Relaxed structures from a DFT study of these cases:
- a Ga dangling bond (backed by three N) with added Cl near the interface of SiO2 on the polar faces of GaN
- a Ga dangling bond (backed by three N) near the interface of SiO2 on the polar faces of GaN

They can include metastable forms and reference structures, such as a clean host or a free molecule. Learned potentials proposed many of the starting structures, and made any amorphous part.

A periodic cell (ClGa79H5N75O73Si33, charge +2), relaxed in HSE06:
266
Lattice="11.4786 0 0 -0.4415 11.4701 0 0.483 -0.349 25.1699" pbc="T T T"
N 8.463 7.254 0.535
N 2.309 8.893 0.453
N 4.603 11.162 0.613
N 9.389 4.232 0.718
N 3.23 5.782 0.732
N 0.123 6.527 0.738
N 5.418 8.062 0.703
N 6.253 4.931 0.754
N 10.721 9.613 0.842
N 1.902 0.508 0.863
N 10.323 1.235 0.918
N 7.205 1.976 0.903
N 1.019 3.521 0.864
N 7.731 10.399 0.862
N 4.12 2.773 0.974
Ga 4.081 9.399 1.214
Ga 3.733 0.934 1.344
Ga 8.018 5.479 1.265
Ga 1.887 7.11 1.264
Ga 10.262 7.785 1.257
Ga 7.204 8.597 1.33
Ga 1.04 10.138 1.32
Ga 6.768 0.164 1.377
Ga 8.985 2.48 1.431
Ga 2.773 4.046 1.44
Ga 11.129 4.787 1.368
Ga 5.005 6.252 1.371
Ga 0.573 1.754 1.493
Ga 5.89 3.237 1.522
Ga 9.465 10.939 1.494
N 4.103 9.373 3.228
N 6.765 0.179 3.347
N 3.694 0.949 3.337
N 11.158 4.781 3.337
N 8.07 5.552 3.265
N 4.998 6.312 3.321
N 1.909 7.103 3.259
N 10.263 7.833 3.258
N 7.201 8.591 3.289
N 1.035 10.126 3.294
N 0.596 1.738 3.423
N 8.964 2.495 3.391
N 5.885 3.249 3.442
N 2.781 4.037 3.382
N 9.43 10.903 3.426
Ga 1.927 0.44 3.943
Ga 3.228 5.833 3.94
Ga 0.134 6.582 3.892
Ga 8.517 7.315 3.927
Ga 5.425 8.105 3.91
Ga 2.363 8.869 3.919
Ga 10.752 9.599 3.935
Ga 4.56 11.136 3.942
Ga 10.301 1.232 4.005
Ga 7.206 1.958 3.998
Ga 4.103 2.739 3.985
Ga 1.013 3.532 3.988
Ga 9.384 4.295 3.952
Ga 6.328 5.054 3.97
Ga 7.646 10.373 3.953
N 1.916 0.452 5.914
N 7.199 1.978 5.946
N 4.108 2.76 5.946
N 1.019 3.527 5.936
N 9.386 4.301 5.916
N 6.323 5.064 5.931
N 3.245 5.836 5.905
N 0.146 6.588 5.889
N 8.52 7.334 5.906
N 5.442 8.108 5.898
N 2.371 8.882 5.903
N 10.761 9.623 5.908
N 7.649 10.383 5.919
N 4.566 11.149 5.922
N 10.305 1.232 5.965
Ga 6.778 0.193 6.545
Ga 3.68 0.962 6.515
Ga 0.607 1.735 6.537
Ga 8.96 2.511 6.531
Ga 5.888 3.277 6.541
Ga 2.783 4.058 6.517
Ga 11.158 4.796 6.498
Ga 1.92 7.098 6.502
Ga 10.282 7.852 6.508
Ga 7.203 8.61 6.544
Ga 4.137 9.373 6.545
Ga 1.04 10.148 6.517
Ga 9.42 10.896 6.509
Ga 8.073 5.564 6.576
Ga 5.008 6.332 6.553
N 6.792 0.205 8.51
N 3.682 0.981 8.481
N 0.629 1.742 8.531
N 8.953 2.51 8.477
N 5.888 3.292 8.505
N 2.768 4.085 8.47
N 11.154 4.788 8.456
N 5.019 6.332 8.543
N 1.935 7.112 8.485
N 10.276 7.872 8.492
N 7.208 8.621 8.524
N 4.153 9.38 8.549
N 1.054 10.171 8.519
N 9.435 10.902 8.472
N 8.064 5.561 8.56
Ga 10.286 1.239 9.026
Ga 4.096 2.8 9.034
Ga 0.142 6.573 8.97
Ga 1.959 0.473 9.127
Ga 7.197 2.003 9.13
Ga 1.022 3.564 9.096
Ga 9.402 4.269 9.13
Ga 3.26 5.826 9.139
Ga 8.506 7.343 9.148
Ga 2.369 8.894 9.078
Ga 10.759 9.657 9.085
Ga 7.683 10.404 9.147
Ga 4.58 11.208 9.086
Ga 6.302 5.043 9.232
Ga 5.482 8.086 9.191
N 10.311 1.25 10.945
N 4.035 2.85 10.924
N 0.159 6.589 10.9
N 7.168 2.006 11.095
N 0.98 3.564 11.099
N 9.408 4.241 11.077
N 3.237 5.86 11.131
N 2.392 8.916 11.13
N 10.818 9.632 11.098
N 7.749 10.423 11.095
N 4.552 11.235 11.053
N 8.526 7.341 11.159
N 5.491 8.107 11.229
N 1.987 0.494 11.31
N 6.262 5.032 11.269
Ga 0.559 1.753 11.44
Ga 1.887 7.106 11.448
Ga 10.319 7.835 11.426
Ga 4.199 9.445 11.466
Ga 6.819 0.212 11.715
Ga 3.821 1.139 11.725
Ga 8.961 2.454 11.719
Ga 5.772 3.186 11.707
Ga 11.136 4.861 11.651
Ga 9.512 10.968 11.691
Ga 2.763 4.056 11.774
Ga 8.085 5.506 11.766
Ga 1.056 10.16 11.761
Ga 7.275 8.686 11.883
Ga 4.962 6.333 11.983
O 4.895 2.046 13.165
O 10.703 -0.111 13.327
H 2.732 3.963 13.296
O 11.048 5.671 13.336
O 8.911 1.827 13.416
O 6.027 11.103 13.368
O 8.409 5.313 13.512
Cl 0.554 7.771 13.663
O 7.399 8.895 13.682
O 1.301 9.334 13.736
O 4.76 6.324 13.8
Si 9.701 0.734 14.313
Si 9.773 5.394 14.338
Si 6.919 10.261 14.419
Si 4.93 2.367 14.787
O 6.07 3.526 14.903
O 3.343 10.555 14.931
O 8.2 11.133 14.921
O 3.133 7.932 14.999
O 10.012 4.018 15.111
Si 2.36 9.308 15.136
Si 3.932 6.511 15.172
O 3.467 2.838 15.271
O 2.764 5.372 15.288
O 9.737 6.649 15.363
O 10.576 1.478 15.455
O 5.332 1.076 15.655
O 0.931 3.358 15.713
O 5.869 10.059 15.654
Si 2.437 3.908 15.927
Si 10.857 2.979 16.003
O 7.426 5.659 16.028
Si 4.587 10.993 15.956
Si 6.803 4.155 16.218
O 1.413 9.423 16.375
Si 8.561 6.763 16.47
O 4.779 6.6 16.568
O 8.166 8.331 16.649
O 7.884 3.103 16.765
O 10.402 9.76 16.864
O 5.633 4.287 17.33
O 10.337 3.074 17.547
O 2.634 4.02 17.493
Si 8.923 9.499 17.499
O 4.06 10.752 17.453
Si 0.355 9.505 17.595
O 7.961 10.78 17.694
Si 5.269 5.762 17.908
O 9.118 6.308 17.912
Si 8.796 3.001 18.113
O 0.441 8.096 18.381
O 0.785 10.746 18.541
O 6.606 6.257 18.716
O 8.498 1.626 18.879
Si 2.697 4.757 18.916
Si 4.745 -0.252 19.003
Si 7.889 0.141 19.007
O 4.05 5.66 18.95
O 9.318 9.073 19.012
O 6.297 0.145 19.101
O 8.364 4.194 19.129
O 1.418 5.717 19.133
Si 8.141 5.802 19.106
O 3.888 1.095 19.263
Si 0.954 7.183 19.626
O 2.749 3.545 19.95
O 3.885 9.985 19.979
Si 1.075 -0.24 20.097
Si 3.043 2.01 20.312
O 2.256 7.893 20.258
O 8.004 10.883 20.347
O 1.59 1.264 20.377
Si 9.34 9.985 20.362
O 8.601 6.468 20.492
O 10.558 11.04 20.47
O 11.221 6.993 20.696
Si 2.778 9.267 20.935
O 1.51 10.262 21.034
Si 9.754 7.251 21.32
O 9.457 8.835 21.467
O 3.935 2.166 21.644
O 5.349 0.062 22.338
O 3.215 8.901 22.456
Si 4.831 1.501 22.796
O 9.65 6.726 22.867
O 5.726 8.991 23.421
O 6.039 2.28 23.549
O 4.928 4.517 23.515
O 9.785 2.258 23.645
O 11.08 4.607 23.565
O 2.337 5.087 23.58
O 1.105 7.687 23.558
O 8.37 4.437 23.66
O 6.977 6.595 23.68
O 7.799 -0.218 23.83
O 1.133 1.214 23.756
O 4.281 6.952 23.829
Si 2.291 8.723 23.795
O 8.328 8.665 23.847
Ga 5.616 10.733 23.774
O 9.921 10.678 23.846
Ga 0.768 5.928 23.938
O 1.688 10.238 23.883
O 3.713 1.076 23.962
Ga 6.608 4.035 23.957
Si 8.527 7.08 23.967
Ga 10.866 0.921 24.104
Si 9.801 3.798 24.06
Si 3.786 5.424 24.101
Si 5.742 7.595 24.101
Si 2.332 0.315 24.272
Si 8.456 10.197 24.26
H 7.664 1.594 25.048
H 1.511 3.124 25.011
H 11.147 9.382 24.996
H 4.677 2.444 25.128

A periodic cell (ClGa79H5N75O73Si33, charge +1, net moment 1 μB), relaxed in HSE06:
266
Lattice="11.4786 0 0 -0.4415 11.4701 0 0.483 -0.349 25.1699" pbc="T T T"
N 8.448 7.234 0.519
N 2.291 8.874 0.455
N 4.582 11.138 0.616
N 9.368 4.213 0.715
N 3.21 5.761 0.731
N 0.106 6.508 0.733
N 5.399 8.037 0.704
N 6.234 4.909 0.756
N 10.7 9.592 0.838
N 1.879 0.487 0.862
N 10.3 1.216 0.918
N 7.182 1.953 0.907
N 0.998 3.499 0.862
N 7.709 10.373 0.853
N 4.096 2.751 0.975
Ga 4.062 9.375 1.224
Ga 7.998 5.462 1.266
Ga 1.868 7.089 1.272
Ga 10.242 7.764 1.258
Ga 7.186 8.572 1.33
Ga 1.017 10.117 1.325
Ga 6.747 0.139 1.383
Ga 3.71 0.912 1.351
Ga 8.962 2.46 1.436
Ga 2.751 4.025 1.444
Ga 11.109 4.768 1.369
Ga 4.984 6.229 1.379
Ga 0.551 1.733 1.498
Ga 5.865 3.215 1.529
Ga 9.442 10.916 1.493
N 4.076 9.347 3.232
N 6.737 0.151 3.348
N 3.668 0.924 3.337
N 11.131 4.757 3.331
N 8.041 5.53 3.263
N 4.969 6.288 3.325
N 1.883 7.077 3.261
N 10.236 7.807 3.253
N 7.173 8.565 3.287
N 1.009 10.099 3.291
N 0.57 1.711 3.421
N 8.934 2.471 3.391
N 5.853 3.225 3.445
N 2.753 4.012 3.38
N 9.402 10.876 3.421
Ga 0.105 6.556 3.902
Ga 8.491 7.293 3.934
Ga 5.398 8.079 3.924
Ga 2.335 8.843 3.932
Ga 10.726 9.572 3.941
Ga 1.901 0.411 3.952
Ga 10.272 1.204 4.008
Ga 7.174 1.931 4.002
Ga 4.071 2.713 3.999
Ga 0.986 3.507 3.993
Ga 9.357 4.274 3.956
Ga 6.299 5.03 3.98
Ga 3.199 5.805 3.953
Ga 7.618 10.346 3.962
Ga 4.53 11.11 3.955
N 1.887 0.418 5.909
N 7.156 1.947 5.942
N 0.985 3.497 5.93
N 9.352 4.28 5.912
N 6.286 5.038 5.935
N 3.208 5.802 5.911
N 0.111 6.557 5.887
N 8.49 7.312 5.906
N 5.408 8.078 5.908
N 2.337 8.851 5.907
N 10.731 9.591 5.903
N 7.613 10.354 5.923
N 4.53 11.12 5.928
N 10.27 1.2 5.957
N 4.066 2.73 5.956
Ga 3.641 0.93 6.542
Ga 0.579 1.702 6.537
Ga 8.921 2.485 6.517
Ga 2.74 4.028 6.547
Ga 11.13 4.763 6.513
Ga 1.883 7.067 6.517
Ga 10.253 7.824 6.526
Ga 1.007 10.12 6.541
Ga 9.391 10.86 6.515
Ga 6.74 0.163 6.558
Ga 5.847 3.25 6.55
Ga 8.037 5.544 6.582
Ga 4.965 6.302 6.575
Ga 7.171 8.58 6.561
Ga 4.099 9.344 6.565
N 8.901 2.486 8.446
N 6.749 0.173 8.522
N 3.639 0.944 8.502
N 0.593 1.693 8.497
N 5.84 3.265 8.506
N 2.713 4.048 8.497
N 11.124 4.742 8.461
N 1.889 7.073 8.479
N 10.246 7.841 8.499
N 7.176 8.589 8.538
N 1.017 10.14 8.524
N 9.404 10.859 8.467
N 8.018 5.549 8.555
N 4.962 6.299 8.559
N 4.111 9.348 8.559
Ga 10.251 1.217 8.984
Ga 0.104 6.531 8.998
Ga 7.156 1.98 9.127
Ga 4.049 2.768 9.055
Ga 0.968 3.481 9.143
Ga 9.354 4.244 9.103
Ga 2.316 8.848 9.106
Ga 10.736 9.623 9.124
Ga 4.536 11.172 9.115
Ga 1.905 0.443 9.191
Ga 6.259 5.017 9.239
Ga 3.193 5.797 9.182
Ga 8.488 7.32 9.181
Ga 5.443 8.055 9.202
Ga 7.654 10.377 9.151
N 10.221 1.24 10.865
N 3.993 2.819 10.943
N 0.103 6.523 10.91
N 9.339 4.224 11.029
N 7.118 1.988 11.086
N 0.91 3.435 11.132
N 2.341 8.853 11.1
N 10.8 9.616 11.143
N 7.725 10.402 11.104
N 4.519 11.185 11.104
N 3.161 5.823 11.171
N 8.513 7.325 11.192
N 5.459 8.078 11.232
N 1.944 0.461 11.27
N 6.22 5.005 11.264
Ga 10.325 7.808 11.527
Ga 4.122 9.381 11.461
Ga 0.431 1.61 11.648
Ga 11.087 4.769 11.611
Ga 1.802 7.074 11.58
Ga 9.51 10.978 11.633
Ga 6.786 0.194 11.701
Ga 3.759 1.105 11.733
Ga 8.912 2.449 11.669
Ga 5.724 3.162 11.726
Ga 2.681 3.999 11.791
Ga 8.046 5.482 11.762
Ga 7.245 8.663 11.885
Ga 1.073 10.134 11.875
Ga 4.911 6.298 11.975
O 10.981 0.302 13.133
O 4.864 2.066 13.196
H 2.657 3.907 13.315
O 6.642 -0.128 13.441
O 9.029 2.003 13.425
O 11.035 5.334 13.355
O 8.371 5.244 13.505
Cl 0.484 7.615 13.588
O 7.351 8.956 13.673
O 1.505 9.799 13.662
O 4.798 6.303 13.794
Si 9.874 0.9 14.237
Si 9.734 5.317 14.333
Si 7.068 10.383 14.392
O 8.515 11.107 14.693
Si 4.934 2.423 14.81
O 3.168 8.024 14.806
O 6.09 3.576 14.896
Si 2.433 9.45 14.977
O 3.57 10.592 14.959
Si 3.931 6.614 15.119
O 3.474 2.929 15.287
O 9.907 4.054 15.289
O 2.761 5.478 15.289
O 9.731 6.662 15.257
O 10.666 1.554 15.48
O 5.359 1.188 15.744
O 6.122 10.274 15.717
O 0.923 3.495 15.759
Si 2.45 4.013 15.925
O 7.439 5.727 16.012
Si 4.739 11.071 15.996
Si 10.876 3.052 16.078
Si 6.811 4.222 16.206
O 1.555 9.466 16.302
Si 8.61 6.813 16.414
O 4.773 6.737 16.528
O 8.281 8.398 16.619
O 7.859 3.165 16.819
O 10.535 9.795 16.856
O 5.622 4.405 17.292
O 2.673 4.11 17.492
Si 0.517 9.524 17.526
Si 9.056 9.545 17.485
O 4.204 10.758 17.482
O 10.35 3.09 17.621
O 8.136 10.864 17.693
Si 5.289 5.891 17.851
O 9.162 6.342 17.859
Si 8.794 3.068 18.148
O 0.558 8.112 18.329
O 0.946 10.746 18.508
O 6.641 6.369 18.654
O 8.506 1.7 18.928
Si 2.779 4.826 18.916
O 4.091 5.785 18.923
Si 4.861 -0.26 19.028
Si 8.001 0.177 19.015
O 9.41 9.091 19.002
O 6.416 0.109 19.138
O 8.368 4.28 19.145
Si 8.164 5.889 19.06
O 1.48 5.741 19.196
O 4.021 1.099 19.296
Si 1.005 7.224 19.616
O 2.923 3.595 19.923
Si 1.196 -0.191 20.038
O 3.989 9.974 20.002
O 1.665 1.339 20.269
Si 3.14 2.046 20.282
O 2.272 7.959 20.288
Si 9.457 10.016 20.342
O 8.135 10.929 20.35
O 8.615 6.572 20.443
O 10.684 11.061 20.413
O 11.244 7.031 20.658
Si 2.846 9.314 20.955
O 1.64 10.384 21.04
Si 9.786 7.295 21.297
O 9.551 8.887 21.472
O 3.947 2.175 21.669
O 5.347 0.048 22.347
O 3.233 8.923 22.487
Si 4.825 1.483 22.813
O 9.64 6.727 22.83
O 5.73 8.971 23.425
O 4.917 4.5 23.515
O 1.112 7.663 23.54
O 9.775 2.248 23.636
O 6.027 2.259 23.58
O 11.059 4.603 23.564
O 2.326 5.061 23.577
O 8.355 4.426 23.655
O 6.967 6.58 23.673
O 7.782 -0.234 23.829
O 1.116 1.199 23.754
O 4.269 6.931 23.825
Si 2.282 8.711 23.8
O 8.328 8.65 23.824
Ga 5.6 10.71 23.786
O 9.905 10.669 23.846
Ga 0.761 5.91 23.939
Si 8.521 7.065 23.945
O 1.648 10.215 23.889
O 3.696 1.044 23.963
Ga 6.595 4.019 23.968
Ga 10.848 0.91 24.108
Si 9.785 3.786 24.059
Si 3.773 5.403 24.102
Si 5.73 7.573 24.103
Si 2.309 0.292 24.272
Si 8.44 10.18 24.253
H 1.491 3.1 25.01
H 11.128 9.364 24.993
H 7.635 1.572 25.052
H 4.658 2.423 25.13

A periodic cell (ClGa79H5N75O73Si33), relaxed in HSE06:
266
Lattice="11.4786 0 0 -0.4415 11.4701 0 0.483 -0.349 25.1699" pbc="T T T"
N 2.277 8.871 0.45
N 8.441 7.23 0.5
N 4.57 11.132 0.61
N 9.354 4.209 0.707
N 3.199 5.757 0.724
N 0.095 6.503 0.726
N 5.39 8.031 0.695
N 6.223 4.905 0.751
N 10.686 9.588 0.83
N 7.696 10.365 0.837
N 1.864 0.481 0.858
N 10.285 1.214 0.912
N 7.167 1.947 0.902
N 0.985 3.495 0.857
N 4.083 2.748 0.973
Ga 4.05 9.368 1.223
Ga 3.697 0.907 1.349
Ga 7.987 5.462 1.262
Ga 1.855 7.083 1.272
Ga 10.229 7.76 1.254
Ga 7.176 8.565 1.323
Ga 1.002 10.112 1.326
Ga 6.736 0.132 1.381
Ga 8.946 2.457 1.434
Ga 2.737 4.021 1.443
Ga 11.095 4.763 1.367
Ga 4.972 6.225 1.379
Ga 0.537 1.728 1.497
Ga 5.852 3.211 1.53
Ga 9.426 10.911 1.487
N 10.218 7.801 3.243
N 4.061 9.339 3.225
N 6.72 0.144 3.341
N 3.653 0.918 3.329
N 11.113 4.751 3.323
N 8.023 5.526 3.255
N 4.952 6.282 3.321
N 1.867 7.07 3.253
N 7.156 8.559 3.278
N 0.993 10.093 3.285
N 0.553 1.706 3.415
N 8.915 2.466 3.384
N 5.837 3.221 3.441
N 2.737 4.007 3.375
N 9.382 10.869 3.41
Ga 0.087 6.551 3.902
Ga 8.474 7.289 3.936
Ga 5.383 8.073 3.929
Ga 2.318 8.836 3.933
Ga 10.708 9.566 3.939
Ga 1.885 0.405 3.952
Ga 10.253 1.197 4.005
Ga 7.155 1.925 4.004
Ga 4.054 2.707 4.002
Ga 0.969 3.502 3.992
Ga 9.337 4.269 3.956
Ga 6.282 5.026 3.986
Ga 3.183 5.799 3.958
Ga 7.599 10.338 3.966
Ga 4.513 11.104 3.956
N 1.869 0.411 5.899
N 10.246 1.193 5.945
N 7.131 1.939 5.938
N 0.967 3.492 5.921
N 9.327 4.276 5.905
N 6.263 5.034 5.937
N 3.189 5.795 5.908
N 0.088 6.551 5.875
N 8.467 7.308 5.9
N 5.389 8.071 5.907
N 2.317 8.841 5.897
N 10.709 9.584 5.891
N 7.59 10.345 5.92
N 4.51 11.112 5.92
N 4.046 2.723 5.952
Ga 3.623 0.922 6.548
Ga 0.557 1.694 6.532
Ga 8.897 2.478 6.515
Ga 11.108 4.757 6.512
Ga 1.858 7.057 6.521
Ga 10.232 7.819 6.532
Ga 0.985 10.111 6.541
Ga 9.37 10.852 6.518
Ga 6.716 0.155 6.567
Ga 5.826 3.244 6.561
Ga 2.721 4.022 6.555
Ga 8.015 5.543 6.59
Ga 4.941 6.297 6.593
Ga 7.149 8.572 6.577
Ga 4.077 9.337 6.572
N 8.872 2.478 8.436
N 11.098 4.731 8.447
N 6.721 0.166 8.526
N 3.622 0.935 8.497
N 0.565 1.683 8.474
N 5.817 3.26 8.511
N 2.695 4.042 8.498
N 1.857 7.059 8.468
N 10.222 7.835 8.489
N 7.149 8.579 8.549
N 0.993 10.129 8.503
N 9.377 10.85 8.459
N 7.993 5.551 8.554
N 4.931 6.296 8.574
N 4.084 9.341 8.551
Ga 10.226 1.209 8.977
Ga 0.072 6.521 9.014
Ga 7.132 1.973 9.138
Ga 4.025 2.757 9.07
Ga 0.943 3.468 9.136
Ga 9.327 4.239 9.098
Ga 2.286 8.832 9.109
Ga 10.717 9.613 9.135
Ga 4.508 11.157 9.136
Ga 1.878 0.433 9.187
Ga 3.155 5.795 9.207
Ga 8.477 7.319 9.211
Ga 5.41 8.059 9.228
Ga 7.63 10.37 9.158
Ga 6.236 5.014 9.254
N 10.19 1.239 10.851
N 0.055 6.495 10.907
N 3.972 2.802 10.957
N 9.301 4.216 11.008
N 7.095 1.98 11.094
N 0.89 3.414 11.099
N 2.298 8.824 11.068
N 10.777 9.627 11.122
N 7.699 10.398 11.108
N 4.496 11.169 11.125
N 1.914 0.455 11.202
N 3.11 5.822 11.196
N 8.499 7.327 11.212
N 6.196 5 11.272
N 5.416 8.088 11.253
Ga 4.046 9.376 11.523
Ga 0.415 1.596 11.639
Ga 11.06 4.736 11.609
Ga 1.723 7.075 11.629
Ga 10.328 7.809 11.63
Ga 9.5 10.976 11.607
Ga 6.76 0.185 11.717
Ga 3.71 1.077 11.735
Ga 8.894 2.45 11.665
Ga 5.697 3.15 11.743
Ga 2.641 3.984 11.794
Ga 8.032 5.478 11.775
Ga 7.221 8.656 11.893
Ga 1.066 10.129 11.902
Ga 4.876 6.294 11.971
O 11.066 0.368 13.098
O 4.863 2.056 13.216
H 2.619 3.847 13.315
O 9.079 2.03 13.425
O 11.054 5.059 13.374
O 6.709 -0.077 13.475
O 8.386 5.212 13.509
Cl 0.278 7.814 13.479
O 1.956 10.159 13.502
O 7.341 8.97 13.681
O 4.805 6.289 13.793
Si 9.95 0.93 14.208
Si 9.773 5.236 14.315
Si 7.15 10.415 14.39
O 8.636 11.087 14.608
O 3.1 8.004 14.698
Si 4.953 2.416 14.827
O 6.115 3.568 14.901
Si 2.538 9.525 14.87
Si 3.906 6.636 15.085
O 3.819 10.464 15.073
O 9.768 6.615 15.217
O 3.492 2.931 15.303
O 2.763 5.48 15.29
O 9.86 4.052 15.391
O 10.699 1.562 15.488
O 5.389 1.206 15.792
O 0.929 3.508 15.799
O 6.326 10.376 15.793
Si 2.462 4.018 15.927
O 7.459 5.739 16.013
Si 10.883 3.057 16.108
Si 4.897 11.081 16.075
Si 6.829 4.235 16.204
O 1.563 9.548 16.151
Si 8.668 6.802 16.379
O 4.759 6.795 16.496
O 8.369 8.399 16.603
O 7.841 3.17 16.87
O 10.589 9.838 16.871
O 5.619 4.454 17.262
Si 0.608 9.554 17.442
O 2.706 4.118 17.494
Si 9.118 9.545 17.492
O 4.366 10.766 17.562
O 10.366 3.071 17.659
O 8.211 10.872 17.745
Si 5.307 5.947 17.806
O 9.2 6.336 17.839
Si 8.808 3.084 18.175
O 0.661 8.136 18.254
O 1.076 10.749 18.451
O 6.665 6.41 18.618
Si 2.83 4.853 18.901
O 4.122 5.839 18.897
O 8.544 1.723 18.978
Si 8.183 5.919 19.034
O 9.461 9.067 19.007
Si 4.963 -0.256 19.105
Si 8.086 0.188 19.07
O 8.382 4.31 19.163
O 1.527 5.761 19.189
O 6.51 0.114 19.267
O 4.112 1.103 19.348
Si 1.044 7.253 19.57
O 3.014 3.629 19.917
Si 1.288 -0.17 19.968
O 4.071 9.961 20.048
O 1.715 1.376 20.189
Si 3.193 2.073 20.272
O 2.282 7.997 20.287
Si 9.551 10.011 20.33
O 10.781 11.052 20.335
O 8.628 6.618 20.417
O 8.248 10.943 20.393
O 11.264 7.043 20.592
Si 2.886 9.332 20.964
O 1.725 10.451 21.018
Si 9.82 7.306 21.269
O 9.648 8.902 21.479
O 3.933 2.192 21.698
O 5.339 0.052 22.351
O 3.232 8.927 22.503
Si 4.816 1.483 22.825
O 9.647 6.724 22.8
O 5.732 8.967 23.42
O 4.91 4.495 23.51
O 1.102 7.658 23.531
O 9.767 2.248 23.625
O 6.019 2.254 23.594
O 8.346 4.424 23.645
O 11.051 4.6 23.559
O 2.319 5.061 23.569
O 1.107 1.201 23.75
O 6.968 6.581 23.658
O 7.773 -0.238 23.816
O 4.269 6.924 23.816
O 8.337 8.649 23.795
Si 2.266 8.711 23.802
Ga 5.59 10.704 23.786
O 9.896 10.672 23.838
Ga 0.753 5.906 23.937
Si 8.526 7.063 23.919
O 1.623 10.211 23.881
O 3.686 1.031 23.969
Ga 6.587 4.019 23.97
Ga 10.838 0.911 24.107
Si 9.775 3.784 24.054
Si 3.766 5.4 24.098
Si 5.728 7.568 24.096
Si 8.432 10.177 24.237
Si 2.294 0.287 24.27
H 7.617 1.567 25.048
H 1.479 3.093 25.005
H 11.117 9.361 24.986
H 4.648 2.423 25.129
